Relaxed surfaces of NiTi11O24 (Immm)

Miller indices refer to the conventional cell with roughly a = 6.5 Å, b = 6.5 Å, c = 17.8 Å. A slab's termination, or an adsorbate's site, needn't be the most stable one. Unless it was free, the lattice is the bulk crystal's, which may come from another functional.

A (100) slab with H added as an adsorbate (1 H, 3 Ni, 72 O and 33 Ti atoms, net moment 1 μB), relaxed in r2SCAN+U with the first 36 atoms held:
109
Lattice="6.4741 0 0 0 17.7441 0 0 0 23.7733" pbc="T T F"
O 6.471 0 6.138
O 6.472 5.947 6.127
O 6.471 8.872 6.117
O 6.471 11.796 6.127
O 6.471 2.972 6.155
O 6.471 14.771 6.155
O 2.015 1.466 7.144
O 4.454 1.467 7.145
O 2.014 16.277 7.144
O 4.454 16.277 7.144
O 2.029 4.434 7.188
O 4.441 4.433 7.189
Ti 6.472 4.502 7.206
O 2.03 7.398 7.208
O 4.439 7.398 7.209
Ti 6.472 7.437 7.225
O 2.03 10.345 7.208
O 4.439 10.345 7.208
Ti 6.471 10.306 7.225
Ti 6.471 13.241 7.205
O 2.028 13.31 7.188
O 4.44 13.31 7.188
Ni 3.234 8.872 7.339
Ti 3.235 0 7.447
Ti 6.472 1.634 7.354
Ti 6.471 16.109 7.354
Ti 3.234 2.992 7.459
Ti 3.235 5.982 7.498
Ti 3.234 11.761 7.498
Ti 3.233 14.751 7.458
O 6.471 -0.001 8.678
O 0 2.945 8.679
O 6.47 5.882 8.667
O 6.472 8.872 8.659
O 6.471 11.861 8.667
O 6.47 14.797 8.679
O 3.235 -0.001 9.289
O 3.231 2.932 9.303
O 3.233 5.903 9.327
O 3.236 8.872 9.348
O 3.237 11.84 9.326
O 3.241 14.811 9.303
Ni 6.473 -0.001 10.591
O 1.279 1.397 10.6
O 5.183 1.398 10.605
Ti 3.177 1.465 10.585
O 1.305 4.397 10.612
O 5.16 4.397 10.62
Ti 3.169 4.47 10.6
Ti 6.433 5.905 10.556
O 1.279 7.372 10.605
O 5.182 7.373 10.61
Ti 3.211 7.486 10.605
Ti 6.472 8.872 10.601
Ti 3.257 10.257 10.605
O 1.286 10.368 10.605
O 5.19 10.374 10.61
Ti 0.036 11.839 10.556
O 1.31 13.348 10.614
Ti 3.298 13.273 10.6
O 5.165 13.344 10.617
O 1.288 16.344 10.603
Ti 3.293 16.278 10.585
O 5.193 16.346 10.601
Ti 6.397 2.901 10.702
Ti 0.072 14.842 10.702
O 3.236 -0.001 11.877
O 3.232 2.928 11.866
O 3.225 5.903 11.879
O 3.23 8.872 11.862
O 3.231 11.841 11.879
O 3.24 14.816 11.866
O 0.001 -0.001 12.541
O 0.007 2.961 12.564
O 0.012 5.915 12.576
O 6.471 8.871 12.583
O 0.012 11.828 12.577
O 6.468 14.782 12.564
Ti 3.236 -0.001 13.715
Ti 3.242 2.975 13.715
Ti 3.238 5.967 13.706
Ti 3.234 11.776 13.706
Ti 3.24 14.768 13.715
Ti 0 7.316 13.863
Ni 3.244 8.872 13.863
Ti 6.472 10.427 13.864
Ti 0.002 1.463 13.977
O 2.036 1.48 14.019
O 4.443 1.481 14.015
O 2.032 4.429 14.023
O 4.45 4.434 14.013
O 2.035 7.399 14.033
O 4.451 7.392 13.99
O 2.033 10.344 14.032
O 4.449 10.352 13.991
O 2.029 13.315 14.018
O 4.447 13.307 14.018
Ti 0.001 16.28 13.977
O 2.034 16.261 14.016
O 4.442 16.264 14.019
Ti 0.006 4.425 14.062
Ti 0.001 13.319 14.062
O 0.002 0 15.062
O -0.001 2.941 15.095
O 0.007 5.95 15.09
O 0.005 11.793 15.09
O 0.001 14.802 15.095
O 6.447 8.871 15.154
H 0.411 8.872 16.007

A (100) slab with H added as an adsorbate (1 H, 3 Ni, 72 O and 33 Ti atoms, net moment 1 μB), relaxed in r2SCAN+U with the first 36 atoms held:
109
Lattice="6.4741 0 0 0 17.7441 0 0 0 23.7733" pbc="T T F"
O 6.471 0 6.138
O 6.472 5.947 6.127
O 6.471 8.872 6.117
O 6.471 11.796 6.127
O 6.471 2.972 6.155
O 6.471 14.771 6.155
O 2.015 1.466 7.144
O 4.454 1.467 7.145
O 2.014 16.277 7.144
O 4.454 16.277 7.144
O 2.029 4.434 7.188
O 4.441 4.433 7.189
Ti 6.472 4.502 7.206
O 2.03 7.398 7.208
O 4.439 7.398 7.209
Ti 6.472 7.437 7.225
O 2.03 10.345 7.208
O 4.439 10.345 7.208
Ti 6.471 10.306 7.225
Ti 6.471 13.241 7.205
O 2.028 13.31 7.188
O 4.44 13.31 7.188
Ni 3.234 8.872 7.339
Ti 3.235 0 7.447
Ti 6.472 1.634 7.354
Ti 6.471 16.109 7.354
Ti 3.234 2.992 7.459
Ti 3.235 5.982 7.498
Ti 3.234 11.761 7.498
Ti 3.233 14.751 7.458
O 6.471 -0.001 8.678
O 0 2.945 8.679
O 6.47 5.882 8.667
O 6.472 8.872 8.659
O 6.471 11.861 8.667
O 6.47 14.797 8.679
O 3.234 0.002 9.288
O 3.228 2.926 9.301
O 3.232 5.903 9.325
O 3.233 8.872 9.349
O 3.236 11.838 9.327
O 3.24 14.814 9.303
Ni 6.47 0.004 10.59
O 1.272 1.4 10.595
O 5.184 1.404 10.6
Ti 3.154 1.459 10.587
Ti 6.37 2.908 10.643
O 1.303 4.39 10.609
O 5.157 4.386 10.612
Ti 3.155 4.466 10.589
Ti 6.436 5.919 10.613
O 1.278 7.374 10.61
O 5.181 7.38 10.61
Ti 3.214 7.488 10.604
Ti 6.472 8.884 10.55
Ti 3.254 10.258 10.61
O 1.286 10.364 10.609
O 5.19 10.367 10.61
Ti 0.031 11.84 10.615
Ti 3.301 13.27 10.597
O 1.312 13.355 10.619
O 5.163 13.353 10.615
Ti 3.3 16.274 10.585
O 1.286 16.351 10.602
O 5.191 16.354 10.599
Ti 0.081 14.843 10.689
O 3.233 0.001 11.876
O 3.227 2.923 11.863
O 3.231 5.896 11.867
O 3.233 8.871 11.864
O 3.237 11.839 11.876
O 3.24 14.818 11.866
O 6.471 0.015 12.54
O 0.01 2.961 12.555
O 6.468 5.895 12.587
O 6.473 8.87 12.565
O 6.472 11.843 12.578
O 6.464 14.799 12.557
Ti 3.236 2.966 13.709
Ti 3.239 5.967 13.688
Ti 3.233 11.77 13.706
Ti 3.233 14.759 13.714
Ti 3.235 17.734 13.716
Ti 0.002 4.326 13.934
Ti 0 7.509 13.851
Ni 3.234 8.869 13.876
Ti 6.473 1.404 13.966
O 2.031 1.472 14.023
O 4.441 1.475 14.016
O 2.025 4.424 14.012
O 4.449 4.42 14.002
O 2.029 7.387 13.991
O 4.442 7.39 13.988
O 2.031 10.345 14.017
O 4.438 10.345 14.016
Ti 6.471 10.351 14.022
O 2.024 13.309 14.01
O 4.442 13.307 14.017
Ti 6.469 13.273 14.026
Ti 6.471 16.228 13.989
O 2.03 16.257 14.015
O 4.438 16.259 14.02
O 6.471 2.95 15.068
O 6.469 5.92 15.144
O 6.472 8.841 15.079
O 6.471 11.813 15.119
O 6.473 14.783 15.085
O 6.472 17.729 15.069
H 0.021 5.955 16.101

A (100) slab (3 Ni, 72 O and 33 Ti atoms), relaxed in r2SCAN+U with the first 36 atoms held:
108
Lattice="6.4741 0 0 0 17.7441 0 0 0 23.7733" pbc="T T F"
O 6.471 0 6.138
O 6.472 5.947 6.127
O 6.471 8.872 6.117
O 6.471 11.796 6.127
O 6.471 2.972 6.155
O 6.471 14.771 6.155
O 2.015 1.466 7.144
O 4.454 1.467 7.145
O 2.014 16.277 7.144
O 4.454 16.277 7.144
O 2.029 4.434 7.188
O 4.441 4.433 7.189
Ti 6.472 4.502 7.206
O 2.03 7.398 7.208
O 4.439 7.398 7.209
Ti 6.472 7.437 7.225
O 2.03 10.345 7.208
O 4.439 10.345 7.208
Ti 6.471 10.306 7.225
Ti 6.471 13.241 7.205
O 2.028 13.31 7.188
O 4.44 13.31 7.188
Ni 3.234 8.872 7.339
Ti 3.235 0 7.447
Ti 6.472 1.634 7.354
Ti 6.471 16.109 7.354
Ti 3.234 2.992 7.459
Ti 3.235 5.982 7.498
Ti 3.234 11.761 7.498
Ti 3.233 14.751 7.458
O 6.471 -0.001 8.678
O 0 2.945 8.679
O 6.47 5.882 8.667
O 6.472 8.872 8.659
O 6.471 11.861 8.667
O 6.47 14.797 8.679
O 3.234 -0.001 9.289
O 3.229 2.935 9.305
O 3.233 5.903 9.331
O 3.236 11.84 9.33
O 3.239 14.808 9.305
O 3.234 8.872 9.353
Ni 6.471 -0.001 10.591
O 1.278 1.396 10.599
O 5.181 1.399 10.602
Ti 3.174 1.466 10.584
O 1.306 4.397 10.615
O 5.157 4.395 10.617
Ti 3.169 4.474 10.605
Ti 6.433 5.907 10.555
O 1.281 7.367 10.604
O 5.179 7.371 10.605
Ti 3.211 7.488 10.611
Ti 6.472 8.872 10.607
Ti 3.257 10.255 10.611
O 1.289 10.372 10.604
O 5.187 10.375 10.605
Ti 0.035 11.836 10.555
O 1.311 13.348 10.617
Ti 3.298 13.269 10.605
O 5.162 13.346 10.615
O 1.287 16.344 10.603
Ti 3.293 16.277 10.584
O 5.19 16.347 10.599
Ti 6.394 2.902 10.697
Ti 0.073 14.841 10.697
O 3.234 -0.001 11.877
O 3.23 2.928 11.87
O 3.23 5.91 11.901
O 3.234 8.872 11.874
O 3.238 11.834 11.901
O 3.239 14.815 11.87
O 6.471 -0.001 12.538
O 0.004 2.958 12.559
O 6.472 5.911 12.563
O 6.472 8.871 12.554
O 6.47 11.832 12.563
O 6.464 14.785 12.559
Ti 3.234 -0.001 13.715
Ti 3.235 2.973 13.716
Ti 3.236 5.968 13.727
Ti 3.233 11.775 13.727
Ti 3.233 14.77 13.716
Ti -0.001 7.309 13.86
Ni 3.234 8.872 13.888
Ti 6.471 10.434 13.86
O 2.032 1.482 14.017
O 4.438 1.484 14.013
Ti 6.472 1.462 13.975
Ti 0 4.42 14.05
O 2.031 4.442 14.02
O 4.442 4.441 14.014
O 4.455 7.416 14.049
O 4.454 10.328 14.049
O 2.027 13.302 14.014
O 4.438 13.301 14.02
Ti 6.469 13.324 14.05
O 2.03 16.259 14.013
O 4.436 16.261 14.017
Ti 6.47 16.281 13.975
O 2.015 7.415 14.051
O 2.013 10.328 14.05
O 6.471 0 15.06
O 6.471 2.94 15.089
O 6.472 5.936 15.072
O 6.471 11.807 15.072
O 6.472 14.803 15.089
O 6.467 8.872 15.158
